Relaxed crystal structures

PrIr3Be2 (P6/mmm), relaxed in r2SCAN:
{"group": "P6/mmm", "cell": {"a": 5.444, "c": 3.491}, "sites": [["Pr", "1a", 0, 0, 0], ["Ir", "3g", 0.5, 0, 0.5], ["Be", "2c", "1/3", "2/3", 0]]}

TmIr3B2 (P6/mmm), relaxed in r2SCAN:
{"group": "P6/mmm", "cell": {"a": 5.419, "c": 3.115}, "sites": [["Tm", "1a", 0, 0, 0], ["Ir", "3g", 0.5, 0, 0.5], ["B", "2c", "1/3", "2/3", 0]]}

AcIr3Ga2 (P6/mmm), relaxed in r2SCAN:
{"group": "P6/mmm", "cell": {"a": 5.713, "c": 3.852}, "sites": [["Ac", "1a", 0, 0, 0], ["Ir", "3g", 0.5, 0, 0.5], ["Ga", "2c", "1/3", "2/3", 0]]}

ScIr3B2 (P6/mmm), relaxed in PBEsol:
{"group": "P6/mmm", "cell": {"a": 5.518, "c": 2.891}, "sites": [["Sc", "1a", 0, 0, 0], ["Ir", "3g", 0.5, 0, 0.5], ["B", "2c", "1/3", "2/3", 0]]}

PrIr3Al2 (P6/mmm), relaxed in r2SCAN:
{"group": "P6/mmm", "cell": {"a": 5.605, "c": 3.822}, "sites": [["Pr", "1a", 0, 0, 0], ["Ir", "3g", 0.5, 0, 0.5], ["Al", "2c", "1/3", "2/3", 0]]}
